Relaxed surfaces of TiVC2 (R-3m)

Miller indices refer to the conventional cell with roughly a = 3.0 Å, c = 14.7 Å. A slab's termination, or an adsorbate's site, needn't be the most stable one. Unless it was free, the lattice is the bulk crystal's, which may come from another functional.

A (10-14) slab with N added as an adsorbate (C16NTi8V8), relaxed in RPBE with the first 16 atoms held:
33
Lattice="6.0237 0 0 0 6.0361 0 0 0 21.1479" pbc="T T F"
C 0 3.093 6.073
C 3.012 3.093 6.073
C 0 6.01 6.091
C 3.012 6.01 6.091
Ti 1.506 1.524 6.186
Ti 4.518 1.524 6.186
V 1.506 4.554 6.283
V 4.518 4.554 6.283
C 1.506 4.571 8.211
C 4.518 4.571 8.211
V 0 0.042 8.301
V 3.012 0.042 8.301
C 1.506 1.49 8.259
C 4.518 1.49 8.259
Ti 0 3.006 8.293
Ti 3.012 3.006 8.293
V 4.518 1.487 10.323
Ti 1.506 4.567 10.324
C 3.016 0.036 10.391
C 6.019 0.036 10.391
V 1.506 1.49 10.377
C 0.001 3 10.423
C 3.011 3 10.423
Ti 4.518 4.566 10.352
V 3.056 2.965 12.344
V 5.979 2.965 12.344
Ti 3.049 0.025 12.501
Ti 5.986 0.025 12.501
C 1.506 1.629 12.499
C 4.518 1.554 12.561
C 4.518 4.472 12.578
C 1.506 4.413 12.905
N 1.506 5.36 13.781

A (10-14) slab with N added as an adsorbate (C16NTi8V8), relaxed in RPBE with the first 16 atoms held:
33
Lattice="6.0237 0 0 0 6.0361 0 0 0 21.1479" pbc="T T F"
C 0 3.093 6.073
C 3.012 3.093 6.073
C 0 6.01 6.091
C 3.012 6.01 6.091
Ti 1.506 1.524 6.186
Ti 4.518 1.524 6.186
V 1.506 4.554 6.283
V 4.518 4.554 6.283
C 1.506 4.571 8.211
C 4.518 4.571 8.211
V 0 0.042 8.301
V 3.012 0.042 8.301
C 1.506 1.49 8.259
C 4.518 1.49 8.259
Ti 0 3.006 8.293
Ti 3.012 3.006 8.293
V 1.49 1.495 10.341
V 4.53 1.489 10.325
Ti 1.495 4.552 10.332
C 0.006 0.039 10.391
C 3.004 0.034 10.377
C 0.006 2.984 10.43
C 3.01 2.995 10.425
Ti 4.525 4.548 10.369
V 3.082 2.99 12.345
Ti 3.042 0.048 12.434
V 5.999 2.942 12.405
Ti 6.013 0.053 12.498
C 4.439 4.465 12.53
C 1.504 1.555 12.564
C 4.527 1.557 12.567
C 1.561 4.466 12.853
N 0.594 4.437 13.716

A (10-14) slab with N added as an adsorbate (C16NTi8V8), relaxed in RPBE with the first 16 atoms held:
33
Lattice="6.0237 0 0 0 6.0361 0 0 0 21.1479" pbc="T T F"
C 0 3.093 6.073
C 3.012 3.093 6.073
C 0 6.01 6.091
C 3.012 6.01 6.091
Ti 1.506 1.524 6.186
Ti 4.518 1.524 6.186
V 1.506 4.554 6.283
V 4.518 4.554 6.283
C 1.506 4.571 8.211
C 4.518 4.571 8.211
V 0 0.042 8.301
V 3.012 0.042 8.301
C 1.506 1.49 8.259
C 4.518 1.49 8.259
Ti 0 3.006 8.293
Ti 3.012 3.006 8.293
V 4.518 1.501 10.322
Ti 1.506 4.539 10.329
Ti 4.518 4.553 10.343
C 0.003 0.035 10.374
C 3.009 0.035 10.374
V 1.506 1.51 10.385
C 3.02 3 10.43
C 6.015 3 10.43
Ti 3.04 0.054 12.429
Ti 5.995 0.054 12.429
V 3.1 2.995 12.397
V 5.936 2.995 12.397
C 1.506 1.499 12.504
C 4.518 1.57 12.562
C 4.518 4.475 12.581
C 1.506 4.523 12.818
N 1.506 3.54 13.667

A (10-14) slab with N added as an adsorbate (C16NTi8V8), relaxed in RPBE with the first 16 atoms held:
33
Lattice="6.0237 0 0 0 6.0361 0 0 0 21.1479" pbc="T T F"
C 0 3.093 6.073
C 3.012 3.093 6.073
C 0 6.01 6.091
C 3.012 6.01 6.091
Ti 1.506 1.524 6.186
Ti 4.518 1.524 6.186
V 1.506 4.554 6.283
V 4.518 4.554 6.283
C 1.506 4.571 8.211
C 4.518 4.571 8.211
V 0 0.042 8.301
V 3.012 0.042 8.301
C 1.506 1.49 8.259
C 4.518 1.49 8.259
Ti 0 3.006 8.293
Ti 3.012 3.006 8.293
V 1.506 1.481 10.279
Ti 4.518 4.558 10.333
C 0.002 0.046 10.4
C 3.01 0.046 10.399
V 4.518 1.478 10.361
C 0.006 2.984 10.433
C 3.006 2.983 10.433
Ti 1.506 4.556 10.375
V 3.042 3.052 12.365
V 5.993 3.054 12.364
C 1.507 4.397 12.53
Ti 3.051 6.021 12.515
Ti 5.987 6.021 12.517
C 4.519 1.549 12.569
C 4.519 4.472 12.587
C 1.506 1.634 13.013
N 1.509 0.655 13.836
